Relaxed surfaces of Sr12Al14O33 (I-4)

Miller indices refer to the conventional cell with roughly a = 12.5 Å, c = 12.4 Å. A slab's termination, or an adsorbate's site, needn't be the most stable one. Unless it was free, the lattice is the bulk crystal's, which may come from another functional.

A (110) slab (28 Al, 66 O and 24 Sr atoms), relaxed in r2SCAN with the first 68 atoms held:
118
Lattice="10.6679 0 0 -3.6173 10.0359 0 0 0 33.5723" pbc="T T F"
O -0.51 1.567 12.075
O 1.464 7.711 12.073
Sr -0.04 5.704 12.357
O 3.988 1.747 12.633
Al 7.099 4.36 12.563
O 8.788 3.891 12.738
Sr -0.302 9.469 12.674
O 6.972 8.882 12.793
O 6.82 6.048 12.94
Al -0.742 2.69 13.408
O 0.753 3.621 13.579
O -1.327 7.399 13.641
Al 7.612 7.473 13.629
O 6.076 3.498 13.712
Al 2.246 7.583 13.67
O 3.964 7.656 13.734
Al 4.538 2.641 13.997
O 1.567 6.122 14.436
O 1.416 8.898 14.536
Sr 5.241 9.545 14.514
O 3.428 3.841 14.71
Al 1.765 4.403 14.778
Sr 5.102 5.729 14.787
O 9.38 1.933 14.865
O 6.875 7.589 15.251
O 4.902 1.652 15.432
Al 5.334 0 15.84
Sr 7.237 2.709 15.84
Sr -0.186 7.327 15.84
O 7.035 0.154 16.248
O 1.283 4.023 16.429
O 5.781 4.461 16.814
Sr 0.134 1.725 16.893
Al 7.069 8.171 16.902
O 5.976 9.545 16.97
O 0.748 9.367 17.143
Sr 3.677 3.149 17.165
O -1.915 8.568 17.244
Al 8.088 0.146 17.683
O 2.333 1.307 17.946
O 8.373 1.884 17.967
O 0.268 6.278 18.039
Al -0.771 9.702 18.009
Al 0.924 4.677 18.051
O 6.676 6.954 18.1
Al 6.308 5.232 18.272
O -0.148 3.449 18.74
O 2.466 4.553 18.887
O 7.824 4.569 18.941
Sr 1.868 7.945 19.006
O 3.817 9.362 19.047
Al 8.837 3.138 19.117
Sr -1.763 6.914 19.323
O 5.173 5.07 19.605
O -0.385 9.01 19.607
O 0 0 20.204
Sr 1.307 1.86 20.204
Al 3.525 5.018 20.204
Sr 5.744 8.176 20.204
O 8.607 2.693 20.802
O 3.016 6.585 20.804
Sr 7.103 0.686 21.086
Al -0.044 9.378 21.292
Sr 6.841 4.451 21.403
O 7.513 6.765 21.362
O 3.447 3.864 21.522
O 1.645 8.909 21.468
O 3.295 1.03 21.669
O 4.85 8.954 7.753
O 2.363 4.458 7.913
Sr 3.597 7.021 7.91
Sr 7.033 8.115 8.215
O -1.657 9.126 8.33
O 5.194 3.46 8.521
Al 3.472 3.315 8.602
O 3.074 1.779 9.257
O 5.532 6.335 9.329
Al 4.577 9.76 9.269
O 1.657 6.779 9.385
Al 2.682 0.056 9.497
O 7.748 1.36 9.505
Al 1.803 5.065 9.476
Al 5.344 4.681 9.765
O 3.375 8.741 10.136
O 3.483 4.471 10.222
O 6.073 9.375 10.215
O 0.598 9.501 10.226
Sr 5.541 1.59 10.308
Sr 9.038 3.067 10.253
O 0.55 4.3 10.394
Al 1.738 8.191 10.399
O 6.554 4.042 10.906
O 1.687 0.235 11.005
Al 0.031 0.005 11.473
Sr 2.043 2.641 11.543
Sr 5.089 7.472 11.473
Al 2.757 7.671 22.164
O 5.83 2.385 22.281
O 4.307 8.633 22.293
Al 4.091 2.458 22.391
Al 9.401 2.624 22.422
O 0.459 2.561 22.46
O -1.03 8.522 22.484
Al -2.55 7.594 22.79
Al 5.549 9.522 23.061
O 8.694 1.12 23.182
O 8.499 3.895 23.174
O 7.062 8.914 23.427
Sr 1.694 0.808 23.547
Sr 1.879 4.414 23.582
O 2.177 6.883 23.554
O 3.399 2.471 23.997
O -2.145 6.592 24.13
Sr 6.814 2.554 24.586
Al 8.872 4.907 24.633
Sr 0.132 7.304 24.565
O -0.048 5.046 24.827
O 7.791 4.146 25.733

A (211) slab (42 Al, 99 O and 36 Sr atoms), relaxed in r2SCAN with the first 77 atoms held:
177
Lattice="10.6679 0 0 -0.092 17.4016 0 0 0 30.8815" pbc="T T F"
Al 2.847 2.989 11.936
Al 8.063 12.269 12.006
O 6.954 13.665 12.022
Sr 6.841 8.83 12.472
Sr 1.307 5.988 12.734
O 8.607 7.008 12.833
O 3.447 8.382 12.869
O 7.434 3.215 13.004
O 2.237 12.092 13.113
O 10.293 0.658 13.393
O 4.808 14.685 13.417
O 9.306 15.257 13.531
Sr 0.094 13.252 13.567
O 3.885 0.042 13.679
Sr 5.485 1.968 13.679
O 3.233 3.192 13.665
O 0 4.379 13.667
O 8.427 12.134 13.744
Sr 1.716 9.82 14.025
Sr 7.103 5.414 14.086
O 5.816 7.525 14.346
Al 4.086 7.583 14.299
Al 9.389 7.699 14.28
O 0.439 7.794 14.298
O 3.295 6.005 14.418
O 8.559 9.271 14.369
Al 9.833 16.655 14.405
Sr 1.854 1.236 14.47
Sr 7.203 14.298 14.493
Al 4.449 16.064 14.492
Sr 9.361 2.77 14.6
Al 3.573 4.355 14.938
Al 8.859 10.909 14.926
Sr 3.66 12.929 14.972
O 10.56 11.247 15.201
O 5.263 4.038 15.325
O 0.681 16.417 15.317
O 5.991 16.376 15.278
O 3.35 8.496 15.644
O 8.698 17.184 15.64
O 8.71 6.819 15.675
O 3.377 15.347 15.704
O 1.231 13.606 15.821
O 6.633 1.694 15.917
O 2.451 11.052 16.149
O 5.858 13.096 16.092
Al 7.143 0.038 16.184
O 7.896 4.225 16.188
Sr 1.577 6.655 16.175
Al 1.694 15.268 16.187
O 0.462 2.13 16.309
Sr 6.956 8.566 16.284
O 2.551 4.186 16.365
O 7.891 10.984 16.389
Al 0.946 11.96 16.447
Al 6.4 3.334 16.507
Al 8.907 5.503 16.832
Al 3.544 9.829 16.78
O 5.228 10.343 16.877
Al 1.012 3.587 17.041
Al 6.372 11.709 16.97
O 10.571 4.983 17.056
Sr 10.458 0.148 17.506
Sr 4.832 14.707 17.769
O 1.464 15.728 17.867
O 6.972 17.102 17.903
O 0.291 11.935 18.038
O 5.854 3.411 18.147
O 3.151 9.377 18.427
O 8.425 6.003 18.452
Sr 3.712 4.57 18.601
O 2.255 6.575 18.565
O 7.411 8.762 18.713
Sr 9.01 10.688 18.714
O 6.758 11.912 18.699
O 3.525 13.098 18.701
O 1.377 3.452 18.778
Sr 8.263 15.109 7.738
O 9.919 16.829 7.849
O 5.659 15.088 8.074
O 6.514 9.474 8.47
O 1.127 5.729 8.567
Sr 6.854 4.728 8.684
O 5.546 6.568 8.703
O 0.117 8.619 8.716
O 4.89 3.515 8.757
Sr 1.529 10.354 8.813
O 10.231 11.666 8.778
Sr 3.445 14.391 8.993
Sr 8.715 0.965 9.129
Sr 3.444 5.432 9.117
Al 0.291 16.223 9.132
Sr 8.77 9.775 9.17
O 5.183 0.504 9.347
O 10.181 14.584 9.328
O 2.005 16.123 9.302
Al 5.803 16.302 9.333
Al 0.828 7.212 9.424
Al 6.182 8.01 9.364
O 7.522 16.406 9.586
Al 5.291 2.203 9.813
Sr 5.483 10.994 9.915
Al 10.585 12.951 9.872
O 7.03 2.562 10.122
Sr 0.225 4.245 10.159
O 2.394 7.743 10.158
O 1.662 12.753 10.228
O 7.712 7.666 10.301
O 10.369 17.17 10.594
O 8.359 4.882 10.743
O 5.147 8.667 10.684
O 4.947 15.523 10.712
O 10.497 6.635 10.793
O 3.039 10.418 10.835
O 9.553 2.314 11.084
O 2.37 4.422 11.119
Al 8.797 6.561 11.141
Al 3.46 8.694 11.141
O 4.289 12.894 11.11
Sr 3.258 17.332 11.062
O 7.45 10.865 11.223
O 4.34 2.229 11.332
Sr 8.773 15.333 11.255
Al 8.05 3.247 11.391
Al 2.752 12.068 11.442
O 9.608 12.879 11.374
Al -0.004 1.098 11.728
O 1.649 1.676 11.832
Al 5.264 14.196 11.8
Sr 5.188 1.112 18.72
Sr 10.204 14.236 18.685
O 7.573 14.626 18.835
O 1.774 0.68 19.046
Al 7.673 16.32 19.311
Al 2.223 16.45 19.311
Al 2.851 7.93 19.431
Sr 5.441 9.835 19.443
O 3.964 16.39 19.364
Sr 0.133 5.552 19.523
Sr 2.053 11.299 19.456
O 9.396 16.537 19.483
Al 8.039 7.394 19.55
Al 7.178 13.237 19.803
Al 1.834 2.157 19.932
Sr 7.264 4.399 19.887
O 9.658 7.957 20.18
O 3.52 2.54 20.342
O 4.341 7.59 20.258
O 0.815 13.116 20.282
O 6.419 2.289 20.407
O 8.71 12.682 20.496
Al 4.173 12.902 20.452
O 6.95 6.704 20.698
O 1.746 8.59 20.734
O 5.733 13.705 20.652
O 1.509 15.822 20.836
O 6.846 16.918 20.8
O 9.453 4.152 20.898
Al 0.101 9.02 20.893
O 4.093 11.174 20.904
O 0.631 1.909 21.241
O 5.079 4.681 21.205
O 10.476 10.673 21.182
Al 4.953 2.866 21.351
Al 5.334 6.511 21.413
Al 10.224 12.497 21.37
Al 9.761 2.623 21.476
Al 1.533 14.168 21.492
Sr 4.72 15.825 21.54
Al 6.926 1.124 21.6
Sr 10.21 16.948 21.607
O 3.229 13.837 21.652
O 8.63 1.453 22.048
Sr 3.699 9.1 22.388
O 5.416 1.508 22.483
O 0.148 13.699 22.554
O 4.941 7.351 22.851
